Relaxed structures: P42/n Zr3Ge(110) on P63/mmc Mg(10-10)

1 cell of Zr3Ge(110) on 5 of Mg(10-10), with [001] along [0001]; the film is strained by +0.3% and −4.1% in the plane and +1.5% along its normal. The learned potential PET-MAD placed the film on the substrate, for up to three pairs of terminations. DFT then relaxed up to 6 Å on each side of the interface, with the rest of the substrate held and the rest of the film rigid, and the same atoms of each slab alone.

The interface (16 Ge, 50 Mg and 48 Zr atoms), relaxed in r2SCAN+rVV10:
114
Lattice="0 5.2365 0 -15.7088 0 0 0 0 40.96" pbc="T T F"
Mg -12.571 3.925 6.504
Mg -9.429 3.925 6.504
Mg -6.287 3.925 6.504
Mg -3.146 3.925 6.504
Mg -0.004 3.925 6.504
Mg -14.142 1.307 7.268
Mg -11 1.307 7.268
Mg -7.858 1.307 7.268
Mg -4.717 1.307 7.268
Mg -1.575 1.307 7.268
Mg -14.141 3.926 9.194
Mg -10.999 3.926 9.194
Mg -7.857 3.926 9.194
Mg -4.716 3.926 9.194
Mg -1.574 3.926 9.194
Mg -12.569 1.31 10.046
Mg -9.427 1.31 10.046
Mg -6.285 1.31 10.046
Mg -3.144 1.31 10.046
Mg -0.002 1.31 10.046
Mg -12.567 3.927 11.9
Mg -9.425 3.927 11.9
Mg -6.284 3.927 11.9
Mg -3.142 3.927 11.9
Mg 0 3.927 11.9
Mg -14.138 1.309 12.807
Mg -10.996 1.309 12.807
Mg -7.854 1.309 12.807
Mg -4.713 1.309 12.807
Mg -1.571 1.309 12.807
Mg -10.977 3.942 14.647
Mg -7.874 3.88 14.632
Mg -4.722 3.904 14.674
Mg -14.146 3.966 14.653
Mg -1.566 3.949 14.831
Mg -6.343 1.232 15.498
Mg -9.377 1.263 15.506
Mg -3.193 1.314 15.471
Mg -15.609 1.371 15.489
Mg -12.591 1.366 15.46
Mg -12.549 4.008 17.264
Mg -6.389 3.763 17.374
Mg -9.414 3.739 17.529
Mg -3.245 4.022 17.588
Mg -1.498 1.657 17.89
Mg -15.66 4.437 17.869
Mg -11.042 1.092 17.98
Mg -4.902 1.272 18.137
Mg -7.747 0.993 18.501
Mg -14.168 2.049 18.546
Zr -11.18 3.16 20.089
Zr -3.048 0.606 20.233
Zr -12.949 0.083 20.342
Zr -5.027 3.609 20.287
Zr -1.857 3.226 20.563
Zr -8.09 3.307 20.569
Zr -9.786 0.581 20.701
Zr -0.158 0.622 20.736
Zr -6.423 0.795 21.61
Zr -14.283 2.99 21.726
Ge -11.819 1.677 22.372
Ge -3.941 2.074 22.366
Zr -11.403 4.336 23.027
Ge -0.739 4.312 23.014
Zr -3.562 4.644 23.039
Ge -8.545 4.712 23.004
Zr -1.367 1.756 23.433
Zr -9.203 2.039 23.432
Zr -14.155 0.518 23.511
Zr -6.286 3.227 23.46
Zr -6.858 0.551 25.142
Zr -14.715 3.219 25.141
Zr -3.922 1.75 25.194
Zr -11.764 2.017 25.189
Ge -4.569 4.33 25.615
Zr -9.633 4.381 25.625
Ge -12.434 4.681 25.615
Zr -1.759 4.655 25.622
Ge -9.195 1.716 26.287
Ge -1.348 2.071 26.294
Zr -14.589 0.728 26.824
Zr -6.74 3.04 26.814
Zr -11.31 0.622 27.993
Zr -3.455 3.181 27.991
Zr -5.1 0.435 28.102
Zr -12.944 3.354 28.101
Zr -8.031 0.432 28.492
Zr -0.171 3.358 28.488
Zr -1.813 0.613 28.603
Zr -9.666 3.173 28.604
Zr -14.23 0.739 29.744
Zr -6.376 3.048 29.742
Ge -3.909 1.721 30.319
Ge -11.762 2.069 30.323
Ge -8.543 4.313 30.975
Zr -3.484 4.378 30.987
Zr -11.335 4.648 30.988
Ge -0.692 4.712 30.973
Zr -9.189 1.733 31.39
Zr -1.337 2.055 31.39
Zr -6.254 0.559 31.479
Zr -14.11 3.231 31.473
Zr -14.685 0.588 33.028
Zr -6.834 3.19 33.028
Zr -11.74 1.855 33.183
Zr -3.889 1.93 33.183
Ge -12.38 4.444 33.63
Zr -9.592 4.518 33.6
Zr -1.742 4.503 33.599
Ge -4.53 4.577 33.627
Ge -9.169 1.926 34.241
Ge -1.319 1.856 34.237
Zr -6.793 0.645 34.52
Zr -14.65 3.135 34.508

The strained slab of P42/n Zr3Ge(110) alone (16 Ge and 48 Zr atoms), relaxed in r2SCAN+rVV10:
64
Lattice="0 5.2365 0 -15.7088 0 0 0 0 28" pbc="T T F"
Zr -3.331 0.668 6.783
Zr -11.188 3.102 6.782
Zr -12.971 0.202 7.101
Zr -5.116 3.569 7.104
Zr -9.836 0.53 7.344
Zr -1.982 3.241 7.345
Zr -0.319 0.592 7.411
Zr -8.171 3.181 7.414
Zr -6.449 0.736 8.44
Zr -14.303 3.035 8.437
Ge -11.846 1.71 9.086
Ge -3.991 2.059 9.088
Ge -0.76 4.331 9.719
Zr -11.426 4.363 9.713
Zr -3.57 4.644 9.713
Ge -8.616 4.679 9.722
Zr -1.414 1.774 10.125
Zr -9.267 2 10.125
Zr -14.191 0.542 10.2
Zr -6.337 3.228 10.2
Zr -6.897 0.547 11.84
Zr -14.754 3.215 11.839
Zr -3.96 1.746 11.892
Zr -11.803 2.013 11.887
Ge -4.608 4.327 12.313
Zr -9.671 4.378 12.323
Ge -12.472 4.677 12.313
Zr -1.798 4.651 12.32
Ge -9.233 1.712 12.985
Ge -1.386 2.067 12.992
Zr -14.628 0.724 13.521
Zr -6.778 3.036 13.512
Zr -11.349 0.618 14.691
Zr -3.494 3.177 14.688
Zr -5.138 0.431 14.799
Zr -12.982 3.35 14.799
Zr -8.07 0.428 15.189
Zr -0.21 3.354 15.186
Zr -1.851 0.609 15.301
Zr -9.704 3.169 15.302
Zr -14.269 0.735 16.442
Zr -6.414 3.044 16.44
Ge -3.948 1.717 17.017
Ge -11.8 2.065 17.021
Ge -8.582 4.309 17.673
Zr -3.523 4.374 17.684
Zr -11.373 4.644 17.686
Ge -0.73 4.708 17.671
Zr -9.228 1.729 18.088
Zr -1.375 2.051 18.088
Zr -6.292 0.555 18.177
Zr -14.148 3.227 18.171
Zr -14.723 0.584 19.726
Zr -6.873 3.186 19.726
Zr -11.778 1.851 19.881
Zr -3.927 1.926 19.881
Ge -12.419 4.44 20.328
Zr -9.631 4.514 20.299
Zr -1.781 4.499 20.297
Ge -4.569 4.573 20.325
Ge -9.208 1.922 20.939
Ge -1.357 1.852 20.935
Zr -6.832 0.641 21.218
Zr -14.689 3.131 21.206

The interface (16 Ge, 50 Mg and 48 Zr atoms), relaxed in r2SCAN+rVV10:
114
Lattice="0 5.2365 0 -15.7088 0 0 0 0 40.96" pbc="T T F"
Mg -12.571 3.925 6.686
Mg -9.429 3.925 6.686
Mg -6.287 3.925 6.686
Mg -3.146 3.925 6.686
Mg -0.004 3.925 6.686
Mg -14.142 1.307 7.449
Mg -11 1.307 7.449
Mg -7.858 1.307 7.449
Mg -4.717 1.307 7.449
Mg -1.575 1.307 7.449
Mg -14.141 3.926 9.376
Mg -10.999 3.926 9.376
Mg -7.857 3.926 9.376
Mg -4.716 3.926 9.376
Mg -1.574 3.926 9.376
Mg -12.569 1.31 10.228
Mg -9.427 1.31 10.228
Mg -6.285 1.31 10.228
Mg -3.144 1.31 10.228
Mg -0.002 1.31 10.228
Mg -12.567 3.927 12.082
Mg -9.425 3.927 12.082
Mg -6.284 3.927 12.082
Mg -3.142 3.927 12.082
Mg 0 3.927 12.082
Mg -14.138 1.309 12.989
Mg -10.996 1.309 12.989
Mg -7.854 1.309 12.989
Mg -4.713 1.309 12.989
Mg -1.571 1.309 12.989
Mg -1.648 4.001 14.722
Mg -11.026 3.945 14.831
Mg -7.896 3.879 14.754
Mg -4.757 3.775 14.928
Mg -14.213 4.111 15.185
Mg -3.2 1.283 15.612
Mg -6.251 0.965 15.713
Mg -12.427 1.342 15.75
Mg -0.162 1.615 15.7
Mg -9.3 1.39 15.766
Mg -6.69 3.173 17.516
Mg -9.516 4.098 17.506
Mg -1.51 4.895 17.572
Mg -12.445 3.719 17.836
Mg -14.235 0.677 17.927
Mg -4.496 4.95 18.032
Mg -2.626 2.199 18.509
Mg -10.575 1.577 18.551
Mg -7.567 0.651 18.731
Mg -15.369 3.16 18.808
Zr -5.161 2.126 20.259
Zr -0.262 0.619 20.447
Zr -8.098 3.277 20.382
Zr -13.002 1.795 20.452
Ge -13.608 4.405 20.612
Zr -2.918 4.486 20.582
Zr -10.826 4.572 20.561
Ge -5.729 4.747 20.641
Ge -2.594 1.837 21.345
Ge -10.395 2.001 21.328
Zr -7.9 0.767 21.86
Zr -0.063 3.115 21.901
Zr -4.635 0.694 23.037
Zr -12.447 3.231 23.057
Zr -14.194 0.446 23.196
Zr -6.322 3.44 23.163
Zr -9.246 3.361 23.547
Zr -1.411 0.517 23.561
Zr -10.91 0.62 23.624
Zr -3.059 3.271 23.622
Zr -7.59 0.787 24.847
Zr -15.443 3.115 24.855
Ge -12.991 1.771 25.341
Ge -5.144 2.127 25.348
Zr -12.581 4.423 26.012
Ge -1.903 4.394 26.023
Zr -4.705 4.696 26.012
Ge -9.77 4.75 26.019
Zr -2.576 1.821 26.443
Zr -10.419 2.093 26.442
Zr -15.332 0.623 26.498
Zr -7.48 3.29 26.495
Zr -8.072 0.601 28.137
Zr -0.22 3.269 28.137
Zr -5.135 1.8 28.189
Zr -12.978 2.067 28.184
Zr -10.846 4.431 28.62
Ge -5.783 4.38 28.611
Ge -13.647 4.731 28.611
Zr -2.973 4.705 28.618
Ge -10.408 1.766 29.283
Ge -2.561 2.121 29.289
Zr -0.108 0.763 29.79
Zr -7.959 3.113 29.782
Zr -12.518 0.668 30.99
Zr -4.66 3.216 30.992
Zr -6.321 0.468 31.136
Zr -14.176 3.409 31.136
Zr -9.209 0.567 31.499
Zr -1.354 3.319 31.498
Zr -3.072 0.632 31.582
Zr -10.93 3.249 31.578
Zr -15.503 0.739 32.748
Zr -7.647 3.143 32.742
Ge -5.176 1.784 33.346
Ge -13.028 2.102 33.348
Zr -4.777 4.41 33.816
Zr -12.618 4.715 33.808
Ge -9.822 4.464 34.021
Ge -1.974 4.657 34.025
Zr -10.393 1.868 34.162
Zr -2.54 2.019 34.161
Zr -7.464 0.59 34.303
Zr -15.315 3.301 34.297

The strained slab of P42/n Zr3Ge(110) alone (16 Ge and 48 Zr atoms), relaxed in r2SCAN+rVV10:
64
Lattice="0 5.2365 0 -15.7088 0 0 0 0 28" pbc="T T F"
Zr -0.284 0.591 7.107
Zr -8.138 3.341 7.109
Zr -13.046 1.844 7.193
Zr -5.192 2.089 7.196
Ge -13.635 4.448 7.271
Ge -5.781 4.721 7.274
Zr -3.004 4.47 7.463
Zr -10.858 4.699 7.46
Ge -2.569 1.839 7.957
Ge -10.423 2.093 7.956
Zr -7.928 0.802 8.557
Zr -0.073 3.13 8.554
Zr -4.633 0.639 9.749
Zr -12.488 3.292 9.745
Zr -14.229 0.555 9.831
Zr -6.375 3.376 9.834
Zr -1.414 0.494 10.197
Zr -9.268 3.439 10.196
Zr -10.931 0.703 10.319
Zr -3.075 3.228 10.322
Zr -7.612 0.788 11.534
Zr -15.465 3.146 11.528
Ge -13.02 1.787 12.025
Ge -5.172 2.143 12.031
Zr -12.609 4.44 12.696
Ge -1.931 4.41 12.706
Zr -4.734 4.712 12.696
Ge -9.799 4.767 12.703
Zr -2.604 1.837 13.127
Zr -10.447 2.11 13.126
Zr -15.36 0.639 13.182
Zr -7.509 3.306 13.179
Zr -8.1 0.617 14.821
Zr -0.248 3.285 14.82
Zr -5.163 1.817 14.873
Zr -13.006 2.083 14.868
Zr -10.874 4.448 15.304
Ge -5.811 4.397 15.294
Ge -13.675 4.748 15.294
Zr -3.001 4.721 15.301
Ge -10.437 1.782 15.966
Ge -2.59 2.137 15.973
Zr -0.136 0.779 16.473
Zr -7.987 3.129 16.466
Zr -12.546 0.685 17.674
Zr -4.688 3.233 17.676
Zr -6.35 0.484 17.82
Zr -14.204 3.426 17.819
Zr -9.237 0.584 18.183
Zr -1.382 3.335 18.181
Zr -3.1 0.648 18.266
Zr -10.959 3.265 18.262
Zr -15.531 0.755 19.432
Zr -7.675 3.16 19.426
Ge -5.205 1.8 20.03
Ge -13.056 2.118 20.032
Zr -4.805 4.427 20.5
Zr -12.647 4.731 20.492
Ge -9.85 4.481 20.705
Ge -2.003 4.674 20.709
Zr -10.421 1.885 20.846
Zr -2.568 2.036 20.845
Zr -7.492 0.606 20.986
Zr -15.343 3.318 20.981

The interface (16 Ge, 50 Mg and 48 Zr atoms), relaxed in r2SCAN+rVV10:
114
Lattice="0 5.2365 0 -15.7088 0 0 0 0 40.96" pbc="T T F"
Mg -12.571 3.925 6.559
Mg -9.429 3.925 6.559
Mg -6.287 3.925 6.559
Mg -3.146 3.925 6.559
Mg -0.004 3.925 6.559
Mg -14.142 1.307 7.322
Mg -11 1.307 7.322
Mg -7.858 1.307 7.322
Mg -4.717 1.307 7.322
Mg -1.575 1.307 7.322
Mg -14.141 3.926 9.249
Mg -10.999 3.926 9.249
Mg -7.857 3.926 9.249
Mg -4.716 3.926 9.249
Mg -1.574 3.926 9.249
Mg -12.569 1.31 10.101
Mg -9.427 1.31 10.101
Mg -6.285 1.31 10.101
Mg -3.144 1.31 10.101
Mg -0.002 1.31 10.101
Mg -12.567 3.927 11.955
Mg -9.425 3.927 11.955
Mg -6.284 3.927 11.955
Mg -3.142 3.927 11.955
Mg 0 3.927 11.955
Mg -14.138 1.309 12.862
Mg -10.996 1.309 12.862
Mg -7.854 1.309 12.862
Mg -4.713 1.309 12.862
Mg -1.571 1.309 12.862
Mg -14.136 3.864 14.474
Mg -7.937 3.966 14.58
Mg -4.656 4.079 14.727
Mg -1.53 3.819 14.971
Mg -11.005 3.785 15.051
Mg -12.559 1.093 15.501
Mg -6.272 1.602 15.517
Mg -0.047 1.005 15.68
Mg -3.162 1.444 15.679
Mg -9.321 1.241 15.782
Mg -14.22 2.916 17.106
Mg -6.556 4.404 17.108
Mg -3.308 4.603 17.844
Mg -11.141 2.282 18.007
Mg -4.897 1.891 18.384
Mg -12.732 5.092 18.429
Mg -1.492 2.185 18.479
Mg -9.407 4.779 18.54
Mg -7.824 2.091 18.661
Mg -15.701 4.873 18.73
Zr -13.957 2.366 19.956
Zr -6.095 4.585 19.999
Ge -3.605 3.349 20.314
Ge -11.474 3.607 20.363
Zr -3.241 0.752 20.921
Ge -8.344 0.705 21.01
Zr -11.12 0.963 20.98
Ge -0.477 1.016 21.023
Zr -6.01 2.091 21.442
Zr -8.922 3.368 21.44
Zr -1.073 3.582 21.436
Zr -13.87 4.85 21.485
Zr -14.425 2.141 23.086
Zr -3.651 3.601 23.12
Zr -6.568 4.817 23.086
Zr -11.501 3.354 23.161
Ge -12.134 0.693 23.58
Zr -1.484 0.725 23.6
Zr -9.333 0.996 23.604
Ge -4.273 1.028 23.556
Ge -1.08 3.303 24.244
Ge -8.925 3.655 24.248
Zr -6.443 2.328 24.786
Zr -14.306 4.623 24.785
Zr -11.029 4.767 25.949
Zr -3.175 2.208 25.952
Zr -12.673 2.022 26.06
Zr -4.808 4.94 26.059
Zr -7.745 4.944 26.447
Zr -15.605 2.019 26.45
Zr -9.386 2.199 26.562
Zr -1.53 4.76 26.562
Zr -6.104 2.336 27.74
Zr -13.963 4.646 27.731
Ge -11.497 3.307 28.259
Ge -3.649 3.663 28.265
Zr -11.086 0.724 28.929
Ge -0.408 0.694 28.94
Zr -3.211 0.996 28.929
Ge -8.276 1.05 28.937
Zr -13.837 2.16 29.415
Zr -1.081 3.357 29.36
Zr -8.925 3.63 29.36
Zr -5.986 4.826 29.412
Zr -6.593 2.164 31.086
Zr -3.627 3.384 31.122
Zr -11.481 3.587 31.123
Zr -14.45 4.808 31.088
Zr -9.354 0.709 31.53
Ge -4.314 0.707 31.53
Ge -12.172 1.027 31.531
Zr -1.494 1.027 31.528
Ge -8.929 3.3 32.189
Ge -1.078 3.671 32.195
Zr -14.337 2.294 32.832
Zr -6.484 4.674 32.827
Zr -4.808 2.226 33.816
Zr -12.658 4.747 33.82
Zr -10.918 2.116 33.916
Zr -3.065 4.855 33.925
Zr -7.847 1.796 34.195
Zr -15.7 5.171 34.2
Zr -1.765 2.27 34.463
Zr -9.607 4.697 34.468

The strained slab of P42/n Zr3Ge(110) alone (16 Ge and 48 Zr atoms), relaxed in r2SCAN+rVV10:
64
Lattice="0 5.2365 0 -15.7088 0 0 0 0 28" pbc="T T F"
Zr -13.944 2.267 6.824
Zr -6.089 4.718 6.827
Ge -3.719 3.411 7.07
Ge -11.574 3.575 7.073
Ge -8.367 0.795 7.644
Ge -0.513 0.955 7.644
Zr -3.298 0.813 7.723
Zr -11.153 0.936 7.723
Zr -8.975 3.436 8.109
Zr -1.121 3.55 8.109
Zr -6.015 2.155 8.31
Zr -13.869 4.83 8.309
Zr -14.441 2.156 9.834
Zr -6.585 4.83 9.837
Zr -11.513 3.366 9.907
Zr -3.659 3.62 9.903
Ge -12.139 0.709 10.341
Zr -1.483 0.737 10.31
Zr -9.335 1.011 10.308
Ge -4.283 1.042 10.343
Ge -1.088 3.316 10.97
Ge -8.942 3.668 10.972
Zr -6.468 2.327 11.554
Zr -14.323 4.658 11.551
Zr -3.184 2.219 12.702
Zr -11.038 4.778 12.7
Zr -12.682 2.033 12.811
Zr -4.817 4.951 12.81
Zr -15.614 2.03 13.201
Zr -7.754 4.955 13.197
Zr -9.395 2.21 13.312
Zr -1.539 4.771 13.313
Zr -6.113 2.347 14.49
Zr -13.972 4.657 14.482
Ge -11.506 3.318 15.009
Ge -3.658 3.674 15.015
Zr -11.095 0.735 15.68
Ge -0.417 0.705 15.69
Zr -3.22 1.007 15.68
Ge -8.285 1.061 15.687
Zr -1.09 3.368 16.111
Zr -8.934 3.641 16.11
Zr -13.846 2.171 16.166
Zr -5.995 4.837 16.163
Zr -6.603 2.175 17.837
Zr -14.459 4.819 17.838
Zr -3.636 3.395 17.872
Zr -11.49 3.598 17.873
Zr -9.363 0.72 18.28
Ge -4.323 0.718 18.281
Ge -12.181 1.038 18.282
Zr -1.503 1.038 18.279
Ge -8.938 3.311 18.94
Ge -1.087 3.682 18.945
Zr -14.346 2.305 19.583
Zr -6.493 4.685 19.578
Zr -4.817 2.237 20.567
Zr -12.667 4.758 20.57
Zr -10.927 2.127 20.667
Zr -3.074 4.866 20.675
Zr -7.856 1.807 20.945
Zr 0 5.182 20.95
Zr -1.774 2.281 21.213
Zr -9.616 4.708 21.218
